Relaxed crystal structures

Sr4Au9In13 (P-6m2), relaxed in r2SCAN:
{"group": "P-6m2", "cell": {"a": 12.77, "c": 4.454}, "sites": [["Sr", "1a", 0, 0, 0], ["Sr", "3k", 0.4607, 0.5393, 0.5], ["Au", "3j", 0.2122, 0.7878, 0], ["Au", "3j", 0.5776, 0.4224, 0], ["Au", "3k", 0.8802, 0.1198, 0.5], ["In", "1c", "1/3", "2/3", 0], ["In", "3k", 0.1331, 0.8669, 0.5], ["In", "3k", 0.7493, 0.2507, 0.5], ["In", "6l", 0.3239, 0.0403, 0]]}

SrPt2Au3 (P6/mmm), relaxed in r2SCAN:
{"group": "P6/mmm", "cell": {"a": 5.587, "c": 4.49}, "sites": [["Sr", "1a", 0, 0, 0], ["Pt", "2c", "1/3", "2/3", 0], ["Au", "3g", 0.5, 0, 0.5]]}

SrPt3Au2 (P6/mmm), relaxed in r2SCAN:
{"group": "P6/mmm", "cell": {"a": 5.493, "c": 4.502}, "sites": [["Sr", "1a", 0, 0, 0], ["Au", "2c", "1/3", "2/3", 0], ["Pt", "3g", 0.5, 0, 0.5]]}

Sr2Pt11Au6 (R-3m), relaxed in r2SCAN:
{"group": "R-3m", "cell": {"a": 9.363, "c": 13.845}, "sites": [["Sr", "6c", 0, 0, 0.3532], ["Pt", "6c", 0, 0, 0.1382], ["Pt", "9d", 0.5, 0, 0.5], ["Au", "18f", 0.3148, 0, 0], ["Pt", "18h", 0.4991, 0.5009, 0.1621]]}

Sr2Pt9Au8 (R-3m), relaxed in r2SCAN:
{"group": "R-3m", "cell": {"a": 9.437, "c": 13.769}, "sites": [["Sr", "6c", 0, 0, 0.353], ["Au", "6c", 0, 0, 0.1264], ["Pt", "9d", 0.5, 0, 0.5], ["Au", "18f", 0.3177, 0, 0], ["Pt", "18h", 0.4983, 0.5017, 0.1624]]}

Sr2Pt13Au4 (C2/m), relaxed in r2SCAN:
{"group": "C2/m", "cell": {"a": 10.317, "b": 9.44, "c": 7.089, "beta": 99.43}, "sites": [["Sr", "4i", 0.3379, 0, 0.6423], ["Au", "4i", 0.1001, 0, 0.8892], ["Au", "4g", 0, 0.3366, 0], ["Pt", "8j", 0.1439, 0.1578, 0.2992], ["Pt", "2c", 0, 0, 0.5], ["Pt", "4e", 0.25, 0.25, 0], ["Pt", "8j", 0.1001, 0.2525, 0.6501], ["Pt", "4i", 0.6712, 0, 0.8268]]}

Sr2Pt13Au4 (R-3m), relaxed in r2SCAN:
{"group": "R-3m", "cell": {"a": 5.481, "c": 40.361}, "sites": [["Sr", "6c", 0, 0, 0.0579], ["Pt", "9e", 0.5, 0, 0], ["Au", "6c", 0, 0, 0.3884], ["Au", "6c", 0, 0, 0.2778], ["Pt", "18h", 0.4985, 0.5015, 0.1111], ["Pt", "3b", 0, 0, 0.5], ["Pt", "9d", 0.5, 0, 0.5]]}

Sr3Pt17Au5 (R-3m), relaxed in r2SCAN:
{"group": "R-3m", "cell": {"a": 5.501, "c": 53.31}, "sites": [["Sr", "3a", 0, 0, 0], ["Sr", "6c", 0, 0, 0.0864], ["Pt", "6c", 0, 0, 0.3334], ["Pt", "18h", 0.5002, 0.4998, 0.0399], ["Au", "6c", 0, 0, 0.415], ["Au", "6c", 0, 0, 0.2514], ["Pt", "18h", 0.499, 0.501, 0.124], ["Au", "3b", 0, 0, 0.5], ["Pt", "9d", 0.5, 0, 0.5]]}

Sr3Pt18Au4 (R-3m), relaxed in r2SCAN:
{"group": "R-3m", "cell": {"a": 5.483, "c": 53.285}, "sites": [["Sr", "3a", 0, 0, 0], ["Sr", "6c", 0, 0, 0.0865], ["Pt", "6c", 0, 0, 0.3334], ["Pt", "18h", 0.5003, 0.4997, 0.04], ["Au", "6c", 0, 0, 0.4152], ["Au", "6c", 0, 0, 0.251], ["Pt", "18h", 0.4984, 0.5016, 0.1244], ["Pt", "3b", 0, 0, 0.5], ["Pt", "9d", 0.5, 0, 0.5]]}

Sr3Pt17Au5 (R3m), relaxed in r2SCAN:
{"group": "R3m", "cell": {"a": 5.483, "c": 53.599}, "sites": [["Sr", "3a", 0, 0, 0], ["Sr", "3a", 0, 0, 0.0858], ["Sr", "3a", 0, 0, 0.9138], ["Au", "3a", 0, 0, 0.3341], ["Au", "3a", 0, 0, 0.6676], ["Au", "3a", 0, 0, 0.7506], ["Au", "3a", 0, 0, 0.2504], ["Au", "3a", 0, 0, 0.5841], ["Pt", "3a", 0, 0, 0.4166], ["Pt", "3a", 0, 0, 0.5002], ["Pt", "9b", 0.5, 0.5, 0.4997], ["Pt", "9b", 0.4998, 0.5002, 0.0429], ["Pt", "9b", 0.4999, 0.5001, 0.9589], ["Pt", "9b", 0.4968, 0.5032, 0.1247], ["Pt", "9b", 0.5013, 0.4987, 0.8751]]}

Sr3Pt17Au5 (C2/m), relaxed in r2SCAN:
{"group": "C2/m", "cell": {"a": 9.526, "b": 5.505, "c": 18.019, "beta": 99.85}, "sites": [["Sr", "2a", 0, 0, 0], ["Sr", "4i", 0.0837, 0, 0.2577], ["Au", "4i", 0.3335, 0, -0.0004], ["Pt", "8j", 0.7921, 0.2503, 0.1266], ["Pt", "4i", 0.5412, 0, 0.1263], ["Pt", "4i", 0.4154, 0, 0.2482], ["Au", "4i", 0.7467, 0, 0.2499], ["Pt", "8j", 0.869, 0.2558, 0.3718], ["Pt", "4i", 0.6178, 0, 0.374], ["Pt", "2d", 0, 0.5, 0.5], ["Au", "2c", 0, 0, 0.5], ["Pt", "4f", 0.25, 0.25, 0.5]]}

Sr3Pt17Au5 (C2/m), relaxed in PBEsol:
{"group": "C2/m", "cell": {"a": 9.455, "b": 5.464, "c": 17.919, "beta": 99.89}, "sites": [["Sr", "2a", 0, 0, 0], ["Sr", "4i", 0.0839, 0, 0.2572], ["Au", "4i", 0.3333, 0, -0.0003], ["Pt", "8j", 0.7921, 0.2503, 0.1264], ["Pt", "4i", 0.5413, 0, 0.1261], ["Pt", "4i", 0.4157, 0, 0.2482], ["Au", "4i", 0.747, 0, 0.2498], ["Pt", "8j", 0.87, 0.2551, 0.3719], ["Pt", "4i", 0.6189, 0, 0.374], ["Pt", "2d", 0, 0.5, 0.5], ["Au", "2c", 0, 0, 0.5], ["Pt", "4f", 0.25, 0.25, 0.5]]}

SrAu2Ge2 (I4/mmm), relaxed in r2SCAN:
{"group": "I4/mmm", "cell": {"a": 4.549, "c": 10.364}, "sites": [["Sr", "2a", 0, 0, 0], ["Au", "4d", 0, 0.5, 0.25], ["Ge", "4e", 0, 0, 0.3789]]}
